Relaxed structures: P6/mmm MgB2(0001) on Fm-3m Pt(111)

13 cells of MgB2(0001) on 16 of Pt(111), with [2-750] along [10-1]; the film is strained by +0.6% and +0.6% in the plane and −0.1% along its normal. The learned potential PET-MAD placed the film on the substrate, for up to three pairs of terminations. DFT then relaxed up to 6 Å on each side of the interface, with the rest of the substrate held and the rest of the film rigid, and the same atoms of each slab alone.

The interface (104 B, 52 Mg and 96 Pt atoms), relaxed in r2SCAN+rVV10:
252
Lattice="11.131 0 0 -5.5655 9.6397 0 0 0 40.32" pbc="T T F"
Pt 1.393 0.808 7.367
Pt 4.176 0.808 7.367
Pt 6.959 0.808 7.367
Pt 9.742 0.808 7.367
Pt 0.002 3.218 7.367
Pt 2.785 3.218 7.367
Pt 5.567 3.218 7.367
Pt 8.35 3.218 7.367
Pt -1.389 5.628 7.367
Pt 1.393 5.628 7.367
Pt 4.176 5.628 7.367
Pt 6.959 5.628 7.367
Pt -2.781 8.038 7.367
Pt 0.002 8.038 7.367
Pt 2.785 8.038 7.367
Pt 5.567 8.038 7.367
Pt 0.001 1.607 9.658
Pt 2.784 1.607 9.658
Pt 5.566 1.607 9.658
Pt 8.349 1.607 9.658
Pt -1.39 4.017 9.658
Pt 1.392 4.017 9.658
Pt 4.175 4.017 9.658
Pt 6.958 4.017 9.658
Pt -2.782 6.427 9.658
Pt 0.001 6.427 9.658
Pt 2.784 6.427 9.658
Pt 5.566 6.427 9.658
Pt -4.173 8.837 9.658
Pt -1.39 8.837 9.658
Pt 1.392 8.837 9.658
Pt 4.175 8.837 9.658
Pt 0 0 11.91
Pt 2.783 0 11.91
Pt 5.566 0 11.91
Pt 8.348 0 11.91
Pt -1.391 2.41 11.91
Pt 1.391 2.41 11.91
Pt 4.174 2.41 11.91
Pt 6.957 2.41 11.91
Pt -2.783 4.82 11.91
Pt 0 4.82 11.91
Pt 2.783 4.82 11.91
Pt 5.566 4.82 11.91
Pt -4.174 7.23 11.91
Pt -1.391 7.23 11.91
Pt 1.391 7.23 11.91
Pt 4.174 7.23 11.91
Pt 6.934 0.832 14.147
Pt 1.361 5.625 14.134
Pt 4.164 5.625 14.143
Pt 2.773 8.043 14.13
Pt -0.025 8.057 14.135
Pt 1.369 0.814 14.17
Pt 4.147 0.834 14.157
Pt 9.721 0.811 14.158
Pt -0.037 3.213 14.158
Pt 2.751 3.223 14.158
Pt 5.543 3.233 14.165
Pt 8.319 3.224 14.168
Pt -1.424 5.629 14.152
Pt 6.945 5.629 14.165
Pt 5.565 8.037 14.152
Pt -2.799 8.05 14.161
Pt 8.336 1.621 16.44
Pt 5.547 1.661 16.44
Pt -1.455 4.023 16.447
Pt 1.307 4.009 16.415
Pt 4.129 4.023 16.438
Pt -2.811 6.446 16.446
Pt 2.753 6.412 16.353
Pt 5.564 6.405 16.427
Pt -0.059 6.455 16.367
Pt 4.197 8.817 16.401
Pt -1.409 8.905 16.416
Pt 1.391 8.877 16.358
Pt -0.032 1.595 16.463
Pt 2.74 1.639 16.463
Pt 6.928 4.027 16.473
Pt -4.171 8.848 16.459
Pt 1.365 7.258 18.581
Pt 5.66 0.067 18.708
Pt 2.636 4.806 18.701
Pt -0.123 4.919 18.723
Pt 4.126 7.117 18.68
Pt -1.393 7.361 18.722
Pt 2.856 9.579 18.693
Pt 2.802 0.066 18.84
Pt 1.299 2.427 18.84
Pt 4.139 2.43 18.815
Pt 7.009 2.415 18.849
Pt 9.723 2.413 18.819
Pt 5.495 4.763 18.837
Pt 6.933 7.216 18.809
Pt 5.576 9.566 18.829
Pt 8.291 4.876 18.858
Mg 7.665 0.565 21.004
Mg -0.34 1.289 21.003
Mg 2.683 1.934 21.002
Mg 5.614 2.744 21.013
Mg 8.621 3.421 21.013
Mg 0.619 4.116 20.995
Mg 3.637 4.979 21.003
Mg 6.557 5.702 21.007
Mg -1.635 6.287 20.995
Mg 4.379 8.047 20.996
Mg -3.812 8.65 20.997
Mg -0.896 9.314 20.991
Mg 1.37 7.139 21.068
B 9.505 0.013 22.712
B 3.055 0.232 22.72
B 1.382 0.736 22.731
B 6.038 0.977 22.713
B 4.376 1.468 22.719
B 9.049 1.724 22.72
B 7.365 2.221 22.725
B 0.934 2.462 22.723
B -0.752 2.961 22.722
B 3.924 3.21 22.718
B 2.262 3.703 22.714
B 6.917 3.95 22.735
B 5.248 4.452 22.723
B -1.206 4.672 22.72
B -2.895 5.173 22.725
B 1.797 5.427 22.694
B 0.106 5.907 22.695
B 4.788 6.196 22.712
B 3.108 6.68 22.688
B -3.354 6.913 22.72
B 6.091 7.416 22.716
B -0.369 7.639 22.692
B -2.051 8.128 22.715
B 2.629 8.412 22.687
B 0.939 8.889 22.691
B 5.63 9.155 22.719
Mg 7.784 0.485 24.466
Mg -0.347 1.231 24.473
Mg 2.655 1.971 24.473
Mg 5.647 2.711 24.473
Mg 8.647 3.451 24.474
Mg 0.518 4.196 24.469
Mg 3.512 4.943 24.467
Mg 6.506 5.681 24.474
Mg -1.625 6.415 24.469
Mg 1.369 7.161 24.461
Mg 4.361 7.908 24.466
Mg -3.771 8.643 24.473
Mg -0.774 9.379 24.467
B 3.081 0.24 26.215
B 1.368 0.735 26.215
B 6.078 0.982 26.215
B 4.365 1.476 26.215
B 9.075 1.723 26.215
B 7.362 2.218 26.215
B 0.94 2.465 26.215
B -0.772 2.959 26.215
B 3.937 3.206 26.215
B 2.225 3.701 26.215
B 6.934 3.948 26.215
B 5.221 4.442 26.215
B -1.2 4.689 26.215
B -2.913 5.184 26.215
B 1.797 5.431 26.215
B 0.084 5.925 26.215
B 4.793 6.172 26.215
B 3.081 6.667 26.215
B -3.341 6.914 26.215
B 6.078 7.408 26.215
B -0.344 7.655 26.215
B -2.056 8.15 26.215
B 2.653 8.397 26.215
B 0.94 8.891 26.215
B 5.65 9.138 26.215
B 3.937 9.633 26.215
Mg 7.79 0.487 27.96
Mg -0.344 1.229 27.96
Mg 2.653 1.97 27.96
Mg 5.65 2.712 27.96
Mg 8.646 3.454 27.96
Mg 0.512 4.195 27.96
Mg 3.509 4.936 27.96
Mg 6.506 5.678 27.96
Mg -1.628 6.42 27.96
Mg 1.368 7.161 27.96
Mg 4.365 7.903 27.96
Mg -3.769 8.644 27.96
Mg -0.772 9.386 27.96
B 3.082 0.238 29.665
B 1.369 0.734 29.662
B 6.079 0.98 29.665
B 4.366 1.476 29.662
B 9.076 1.721 29.665
B 7.363 2.217 29.662
B 0.942 2.463 29.665
B -0.771 2.959 29.662
B 3.938 3.204 29.665
B 2.226 3.7 29.662
B 6.935 3.946 29.665
B 5.223 4.442 29.662
B -1.199 4.687 29.665
B -2.912 5.183 29.662
B 1.798 5.429 29.665
B 0.085 5.925 29.662
B 4.795 6.17 29.665
B 3.082 6.666 29.662
B -3.34 6.912 29.665
B 6.079 7.408 29.662
B -0.343 7.653 29.665
B -2.055 8.149 29.662
B 2.654 8.395 29.665
B 0.941 8.891 29.662
B 5.651 9.136 29.665
B 3.938 9.632 29.662
Mg 7.789 0.493 31.405
Mg -0.345 1.235 31.405
Mg 2.651 1.976 31.405
Mg 5.648 2.718 31.405
Mg 8.645 3.459 31.405
Mg 0.511 4.201 31.405
Mg 3.508 4.942 31.405
Mg 6.505 5.684 31.405
Mg -1.63 6.425 31.405
Mg 1.367 7.167 31.405
Mg 4.364 7.908 31.405
Mg -3.77 8.65 31.405
Mg -0.773 9.391 31.405
B 9.505 0.003 33.078
B 3.083 0.25 33.076
B 1.371 0.745 33.078
B 6.08 0.991 33.076
B 4.368 1.486 33.078
B 9.076 1.733 33.076
B 7.364 2.228 33.078
B 0.942 2.474 33.076
B -0.77 2.969 33.078
B 3.939 3.216 33.076
B 2.227 3.711 33.078
B 6.936 3.957 33.076
B 5.224 4.452 33.078
B -1.198 4.699 33.076
B -2.91 5.194 33.078
B 1.798 5.44 33.076
B 0.086 5.935 33.078
B 4.795 6.182 33.076
B 3.083 6.677 33.078
B -3.339 6.923 33.076
B 6.08 7.418 33.078
B -0.342 7.665 33.076
B -2.054 8.16 33.078
B 2.655 8.406 33.076
B 0.943 8.901 33.078
B 5.651 9.148 33.076

The strained slab of P6/mmm MgB2(0001) alone (104 B and 52 Mg atoms), relaxed in r2SCAN+rVV10:
156
Lattice="11.131 0 0 -5.5655 9.6397 0 0 0 25.6" pbc="T T F"
Mg 7.796 0.473 6.747
Mg -0.338 1.215 6.747
Mg 2.659 1.956 6.747
Mg 5.656 2.698 6.747
Mg 8.653 3.44 6.747
Mg 0.518 4.181 6.747
Mg 3.515 4.922 6.747
Mg 6.512 5.664 6.747
Mg -1.622 6.406 6.747
Mg 1.375 7.147 6.747
Mg 4.371 7.889 6.747
Mg -3.763 8.63 6.747
Mg -0.766 9.372 6.747
B 3.072 0.219 8.411
B 1.39 0.727 8.411
B 6.069 0.961 8.411
B 4.387 1.469 8.411
B 9.066 1.702 8.411
B 7.384 2.211 8.411
B 0.931 2.444 8.411
B -0.75 2.952 8.411
B 3.928 3.185 8.411
B 2.246 3.693 8.411
B 6.925 3.927 8.411
B 5.243 4.435 8.411
B -1.209 4.668 8.411
B -2.891 5.177 8.411
B 1.787 5.41 8.411
B 0.106 5.918 8.411
B 4.784 6.152 8.411
B 3.102 6.66 8.411
B -3.35 6.893 8.411
B 6.099 7.401 8.411
B -0.353 7.635 8.411
B -2.035 8.143 8.411
B 2.644 8.376 8.411
B 0.962 8.884 8.411
B 5.64 9.118 8.411
B 3.959 9.626 8.411
Mg 7.796 0.474 10.174
Mg -0.338 1.215 10.174
Mg 2.659 1.957 10.174
Mg 5.656 2.698 10.174
Mg 8.653 3.44 10.174
Mg 0.518 4.181 10.174
Mg 3.515 4.923 10.174
Mg 6.512 5.664 10.174
Mg -1.622 6.406 10.174
Mg 1.375 7.147 10.174
Mg 4.371 7.889 10.174
Mg -3.763 8.63 10.174
Mg -0.766 9.372 10.174
B 3.087 0.226 11.901
B 1.374 0.721 11.901
B 6.084 0.968 11.901
B 4.371 1.462 11.901
B 9.081 1.709 11.901
B 7.368 2.204 11.901
B 0.946 2.451 11.901
B -0.766 2.945 11.901
B 3.943 3.192 11.901
B 2.231 3.687 11.901
B 6.94 3.934 11.901
B 5.227 4.428 11.901
B -1.194 4.676 11.901
B -2.907 5.17 11.901
B 1.803 5.417 11.901
B 0.09 5.911 11.901
B 4.799 6.159 11.901
B 3.087 6.653 11.901
B -3.335 6.9 11.901
B 6.084 7.394 11.901
B -0.338 7.642 11.901
B -2.05 8.136 11.901
B 2.659 8.383 11.901
B 0.946 8.877 11.901
B 5.656 9.125 11.901
B 3.943 9.619 11.901
Mg 7.796 0.474 13.646
Mg -0.338 1.215 13.646
Mg 2.659 1.957 13.646
Mg 5.656 2.698 13.646
Mg 8.652 3.44 13.646
Mg 0.518 4.181 13.646
Mg 3.515 4.923 13.646
Mg 6.512 5.664 13.646
Mg -1.622 6.406 13.646
Mg 1.374 7.147 13.646
Mg 4.371 7.889 13.646
Mg -3.763 8.63 13.646
Mg -0.766 9.372 13.646
B 1.375 0.72 15.348
B 4.372 1.462 15.348
B 7.369 2.203 15.348
B -0.765 2.945 15.348
B 2.232 3.686 15.348
B 5.229 4.428 15.348
B -2.906 5.169 15.348
B 0.091 5.911 15.348
B 3.088 6.652 15.348
B 6.085 7.394 15.348
B -2.049 8.136 15.348
B 0.947 8.877 15.348
B 3.944 9.618 15.348
B 3.088 0.224 15.351
B 6.085 0.966 15.351
B 9.082 1.708 15.351
B 0.948 2.449 15.351
B 3.944 3.191 15.351
B 6.941 3.932 15.351
B -1.193 4.673 15.351
B 1.804 5.415 15.351
B 4.801 6.157 15.351
B -3.333 6.898 15.351
B -0.337 7.64 15.351
B 2.66 8.381 15.351
B 5.657 9.123 15.351
Mg 7.795 0.479 17.091
Mg -0.339 1.221 17.091
Mg 2.657 1.962 17.091
Mg 5.654 2.704 17.091
Mg 8.651 3.446 17.091
Mg 0.517 4.187 17.091
Mg 3.514 4.928 17.091
Mg 6.511 5.67 17.091
Mg -1.624 6.412 17.091
Mg 1.373 7.153 17.091
Mg 4.37 7.895 17.091
Mg -3.764 8.636 17.091
Mg -0.767 9.378 17.091
B 3.089 0.236 18.762
B 1.377 0.731 18.764
B 6.085 0.978 18.762
B 4.374 1.472 18.764
B 9.082 1.719 18.762
B 7.37 2.214 18.764
B 0.948 2.461 18.762
B -0.764 2.955 18.764
B 3.945 3.202 18.762
B 2.233 3.697 18.764
B 6.942 3.944 18.762
B 5.23 4.438 18.764
B -1.192 4.685 18.762
B -2.904 5.18 18.764
B 1.804 5.427 18.762
B 0.092 5.921 18.764
B 4.801 6.168 18.762
B 3.089 6.663 18.764
B -3.333 6.91 18.762
B 6.086 7.404 18.764
B -0.336 7.651 18.762
B -2.048 8.146 18.764
B 2.661 8.393 18.762
B 0.949 8.887 18.764
B 5.657 9.134 18.762
B 3.946 9.629 18.764

The interface (104 B, 52 Mg and 96 Pt atoms), relaxed in r2SCAN+rVV10:
252
Lattice="11.131 0 0 -5.5655 9.6397 0 0 0 38.4" pbc="T T F"
Pt 1.393 0.808 6.575
Pt 4.176 0.808 6.575
Pt 6.959 0.808 6.575
Pt 9.742 0.808 6.575
Pt 0.002 3.218 6.575
Pt 2.785 3.218 6.575
Pt 5.567 3.218 6.575
Pt 8.35 3.218 6.575
Pt -1.389 5.628 6.575
Pt 1.393 5.628 6.575
Pt 4.176 5.628 6.575
Pt 6.959 5.628 6.575
Pt -2.781 8.038 6.575
Pt 0.002 8.038 6.575
Pt 2.785 8.038 6.575
Pt 5.567 8.038 6.575
Pt 0.001 1.607 8.866
Pt 2.784 1.607 8.866
Pt 5.566 1.607 8.866
Pt 8.349 1.607 8.866
Pt -1.39 4.017 8.866
Pt 1.392 4.017 8.866
Pt 4.175 4.017 8.866
Pt 6.958 4.017 8.866
Pt -2.782 6.427 8.866
Pt 0.001 6.427 8.866
Pt 2.784 6.427 8.866
Pt 5.566 6.427 8.866
Pt -4.173 8.837 8.866
Pt -1.39 8.837 8.866
Pt 1.392 8.837 8.866
Pt 4.175 8.837 8.866
Pt 0 0 11.118
Pt 2.783 0 11.118
Pt 5.566 0 11.118
Pt 8.348 0 11.118
Pt -1.391 2.41 11.118
Pt 1.391 2.41 11.118
Pt 4.174 2.41 11.118
Pt 6.957 2.41 11.118
Pt -2.783 4.82 11.118
Pt 0 4.82 11.118
Pt 2.783 4.82 11.118
Pt 5.566 4.82 11.118
Pt -4.174 7.23 11.118
Pt -1.391 7.23 11.118
Pt 1.391 7.23 11.118
Pt 4.174 7.23 11.118
Pt 1.38 0.813 13.378
Pt 4.15 0.81 13.38
Pt 6.943 0.808 13.356
Pt 9.733 0.812 13.368
Pt -0.015 3.229 13.355
Pt 2.759 3.218 13.364
Pt 5.539 3.218 13.366
Pt 8.329 3.224 13.357
Pt -1.415 5.644 13.37
Pt 1.366 5.644 13.369
Pt 4.145 5.631 13.373
Pt 6.933 5.635 13.357
Pt 2.77 8.041 13.373
Pt 5.554 8.044 13.364
Pt -2.804 8.052 13.383
Pt -0.027 8.053 13.368
Pt 5.581 1.588 15.637
Pt 8.339 1.62 15.629
Pt -0.008 1.664 15.638
Pt -1.421 4.04 15.629
Pt 1.373 4.046 15.626
Pt 4.155 4 15.637
Pt 6.934 4.021 15.627
Pt -2.851 6.434 15.646
Pt 5.53 6.439 15.627
Pt -0.049 6.455 15.638
Pt 1.381 8.839 15.629
Pt 4.18 8.861 15.636
Pt 2.785 1.599 15.678
Pt 2.761 6.436 15.658
Pt -1.446 8.849 15.684
Pt -4.187 8.883 15.676
Pt 8.359 0.01 17.94
Pt -0.026 0.115 17.943
Pt 4.263 2.377 17.944
Pt 6.976 2.374 17.948
Pt -1.372 2.473 17.941
Pt 1.466 2.496 17.944
Pt -0.02 4.85 17.946
Pt 5.542 4.817 17.938
Pt 8.28 4.833 17.946
Pt -1.488 7.18 17.948
Pt 0.011 9.539 17.948
Pt 2.795 4.844 17.952
Pt 1.375 7.214 17.95
Pt 4.135 7.254 17.956
Pt 6.837 7.281 17.954
Pt 2.766 0.017 18.246
B 1.061 0.5 19.87
B 10.43 0.989 19.884
B 4.063 1.232 19.857
B 2.343 1.747 19.88
B 5.372 2.529 19.873
B 8.342 3.22 19.872
B 1.904 3.496 19.893
B -1.899 6.147 19.888
B 2.782 6.427 19.907
B 5.756 7.136 19.896
B -2.358 7.905 19.88
B -4.078 8.404 19.883
B 0.678 8.652 19.892
B -1.061 9.141 19.882
B 7.49 0.259 19.961
B 7.055 1.976 19.999
B -1.076 2.718 19.998
B 0.199 3.956 19.962
B 4.917 4.221 19.971
B 3.204 4.703 20.01
B 7.92 4.949 20.003
B 6.21 5.438 19.962
B -0.201 5.68 19.977
B 1.07 6.924 20.007
B 4.061 7.668 20.012
B 3.623 9.385 19.969
Mg 2.78 0.004 21.622
Mg 5.757 0.757 21.62
Mg 8.768 1.481 21.649
Mg 0.635 2.207 21.621
Mg 3.617 2.96 21.622
Mg -3.623 6.686 21.625
Mg -0.642 7.436 21.625
Mg 5.364 8.892 21.625
Mg 6.629 3.716 21.651
Mg -1.496 4.451 21.65
Mg 1.49 5.19 21.656
Mg 4.497 5.932 21.657
Mg 2.352 8.166 21.655
B 7.497 0.254 23.366
B 1.057 0.494 23.353
B 10.497 0.989 23.358
B 4.05 1.238 23.351
B 2.359 1.733 23.354
B 7.047 1.978 23.359
B 5.353 2.478 23.357
B -1.086 2.718 23.36
B 8.356 3.219 23.368
B 1.908 3.457 23.358
B 0.223 3.956 23.366
B 4.907 4.199 23.364
B 3.217 4.7 23.363
B 7.908 4.945 23.36
B 6.219 5.446 23.366
B -0.229 5.688 23.365
B -1.914 6.188 23.359
B 2.769 6.427 23.371
B 1.079 6.928 23.363
B 5.772 7.168 23.36
B 4.077 7.668 23.363
B -2.365 7.913 23.354
B -4.056 8.409 23.353
B 0.627 8.657 23.359
B -1.063 9.153 23.354
B 3.628 9.393 23.366
Mg 2.78 0.003 25.114
Mg 5.777 0.745 25.114
Mg 8.773 1.486 25.114
Mg 0.639 2.228 25.114
Mg 3.636 2.969 25.114
Mg 6.633 3.711 25.114
Mg -1.501 4.452 25.114
Mg 1.495 5.194 25.114
Mg 4.492 5.935 25.114
Mg -3.642 6.677 25.114
Mg -0.645 7.418 25.114
Mg 2.352 8.16 25.114
Mg 5.348 8.902 25.114
B 7.489 0.25 26.859
B 1.067 0.498 26.859
B 10.486 0.992 26.859
B 4.064 1.239 26.859
B 2.352 1.733 26.859
B 7.061 1.981 26.859
B 5.348 2.475 26.859
B -1.073 2.722 26.859
B 8.345 3.216 26.859
B 1.924 3.464 26.859
B 0.211 3.958 26.859
B 4.92 4.205 26.859
B 3.208 4.699 26.859
B 7.917 4.947 26.859
B 6.205 5.441 26.859
B -0.217 5.688 26.859
B -1.93 6.183 26.859
B 2.78 6.43 26.859
B 1.067 6.924 26.859
B 5.777 7.171 26.859
B 4.064 7.666 26.859
B -2.358 7.913 26.859
B -4.07 8.407 26.859
B 0.639 8.654 26.859
B -1.073 9.149 26.859
B 3.636 9.396 26.859
Mg 2.779 0.006 28.544
Mg 5.776 0.748 28.544
Mg 8.773 1.49 28.544
Mg 0.638 2.231 28.544
Mg 3.635 2.973 28.544
Mg 6.632 3.714 28.544
Mg -1.502 4.455 28.544
Mg 1.495 5.197 28.544
Mg 4.492 5.939 28.544
Mg -3.643 6.68 28.544
Mg -0.646 7.422 28.544
Mg 2.351 8.163 28.544
Mg 5.348 8.905 28.544
B 7.489 0.252 30.282
B 1.068 0.498 30.28
B 10.486 0.993 30.282
B 4.065 1.24 30.28
B 2.351 1.735 30.282
B 7.061 1.981 30.28
B 5.348 2.477 30.282
B -1.073 2.723 30.28
B 8.345 3.218 30.282
B 1.924 3.464 30.28
B 0.211 3.959 30.282
B 4.921 4.206 30.28
B 3.208 4.701 30.282
B 7.918 4.947 30.28
B 6.205 5.442 30.282
B -0.216 5.689 30.28
B -1.93 6.184 30.282
B 2.78 6.43 30.28
B 1.067 6.926 30.282
B 5.777 7.172 30.28
B 4.064 7.667 30.282
B -2.357 7.913 30.28
B -4.07 8.409 30.282
B 0.64 8.655 30.28
B -1.074 9.15 30.282
B 3.636 9.396 30.28
Mg 2.78 0.005 31.919
Mg 5.777 0.747 31.919
Mg 8.774 1.488 31.919
Mg 0.64 2.23 31.919
Mg 3.637 2.971 31.919
Mg 6.633 3.713 31.919
Mg -1.501 4.454 31.919
Mg 1.496 5.196 31.919
Mg 4.493 5.937 31.919
Mg -3.641 6.679 31.919
Mg -0.645 7.42 31.919
Mg 2.352 8.162 31.919
Mg 5.349 8.903 31.919

The strained slab of P6/mmm MgB2(0001) alone (104 B and 52 Mg atoms), relaxed in r2SCAN+rVV10:
156
Lattice="11.131 0 0 -5.5655 9.6397 0 0 0 25.6" pbc="T T F"
B -0.921 7.447 6.547
B 8.049 0.796 6.661
B 1.21 6.379 6.669
B -0.288 5.793 6.762
B -1.994 6.171 6.825
B -1.25 9.064 6.848
B 1.08 0.453 6.933
B 4.085 1.121 6.919
B 7.058 2.081 6.894
B 5.325 2.419 6.949
B 0.27 3.974 6.911
B 7.866 4.957 6.914
B 2.825 6.43 6.911
B 4.031 7.704 6.947
B -2.518 7.87 6.864
B -4.165 8.43 6.948
B 3.743 9.422 6.894
B 10.474 1.116 6.959
B 2.304 1.733 6.972
B -1.03 2.824 6.993
B 8.388 3.211 6.966
B 1.945 3.449 7.009
B 4.918 4.181 6.966
B 3.199 4.675 6.986
B 6.182 5.422 6.957
B 5.75 7.151 6.971
Mg 5.79 0.744 8.626
Mg 0.65 2.244 8.691
Mg 3.646 2.941 8.652
Mg 6.625 3.708 8.658
Mg -1.497 4.476 8.672
Mg 4.48 5.931 8.658
Mg -3.69 6.666 8.69
Mg 2.392 8.159 8.654
Mg 5.344 8.912 8.675
Mg -2.811 9.632 8.673
Mg 8.819 1.533 8.805
Mg 1.531 5.169 8.755
Mg -0.644 7.419 8.86
B 7.507 0.26 10.397
B 1.06 0.495 10.445
B 10.512 1 10.442
B 4.057 1.233 10.428
B 2.368 1.737 10.437
B 7.048 1.98 10.422
B 5.364 2.477 10.42
B 8.357 3.232 10.444
B 1.92 3.454 10.448
B 0.23 3.964 10.445
B 4.908 4.201 10.435
B 3.234 4.702 10.446
B 7.903 4.942 10.428
B 6.213 5.45 10.436
B -0.22 5.679 10.428
B -1.926 6.184 10.416
B 2.779 6.43 10.434
B 1.098 6.93 10.407
B 5.765 7.165 10.437
B 4.079 7.675 10.43
B -2.379 7.914 10.421
B -4.06 8.415 10.435
B 0.647 8.664 10.364
B -1.066 9.17 10.413
B 3.631 9.388 10.433
B -1.074 2.729 10.452
Mg 2.786 0.004 12.177
Mg 5.782 0.745 12.177
Mg 8.779 1.487 12.177
Mg 0.645 2.228 12.177
Mg 3.642 2.97 12.177
Mg 6.639 3.712 12.177
Mg -1.496 4.453 12.177
Mg 1.501 5.195 12.177
Mg 4.498 5.936 12.177
Mg -3.636 6.678 12.177
Mg -0.639 7.419 12.177
Mg 2.358 8.161 12.177
Mg 5.354 8.902 12.177
B 7.495 0.251 13.922
B 1.073 0.498 13.922
B 10.492 0.993 13.922
B 4.07 1.24 13.922
B 2.358 1.734 13.922
B 7.067 1.981 13.922
B 5.354 2.476 13.922
B -1.067 2.723 13.922
B 8.351 3.217 13.922
B 1.929 3.464 13.922
B 0.217 3.959 13.922
B 4.926 4.206 13.922
B 3.214 4.7 13.922
B 7.923 4.947 13.922
B 6.211 5.442 13.922
B -0.211 5.689 13.922
B -1.924 6.183 13.922
B 2.786 6.43 13.922
B 1.073 6.925 13.922
B 5.782 7.172 13.922
B 4.07 7.666 13.922
B -2.352 7.913 13.922
B -4.064 8.408 13.922
B 0.645 8.655 13.922
B -1.067 9.149 13.922
B 3.642 9.396 13.922
Mg 2.785 0.007 15.607
Mg 5.782 0.749 15.607
Mg 8.778 1.49 15.607
Mg 0.644 2.232 15.607
Mg 3.641 2.973 15.607
Mg 6.638 3.715 15.607
Mg -1.496 4.456 15.607
Mg 1.5 5.198 15.607
Mg 4.497 5.939 15.607
Mg -3.637 6.681 15.607
Mg -0.64 7.422 15.607
Mg 2.357 8.164 15.607
Mg 5.354 8.905 15.607
B 7.495 0.253 17.345
B 1.074 0.499 17.343
B 10.492 0.994 17.345
B 4.07 1.24 17.343
B 2.357 1.736 17.345
B 7.067 1.982 17.343
B 5.354 2.477 17.345
B -1.067 2.724 17.343
B 8.351 3.219 17.345
B 1.93 3.465 17.343
B 0.217 3.96 17.345
B 4.927 4.207 17.343
B 3.214 4.702 17.345
B 7.924 4.948 17.343
B 6.21 5.443 17.345
B -0.211 5.69 17.343
B -1.924 6.185 17.345
B 2.786 6.431 17.343
B 1.073 6.926 17.345
B 5.783 7.173 17.343
B 4.07 7.668 17.345
B -2.351 7.914 17.343
B -4.064 8.409 17.345
B 0.646 8.656 17.343
B -1.068 9.151 17.345
B 3.642 9.397 17.343
Mg 2.786 0.006 18.982
Mg 5.783 0.747 18.982
Mg 8.78 1.489 18.982
Mg 0.646 2.23 18.982
Mg 3.643 2.972 18.982
Mg 6.639 3.713 18.982
Mg -1.495 4.455 18.982
Mg 1.502 5.196 18.982
Mg 4.499 5.938 18.982
Mg -3.635 6.679 18.982
Mg -0.639 7.421 18.982
Mg 2.358 8.162 18.982
Mg 5.355 8.904 18.982
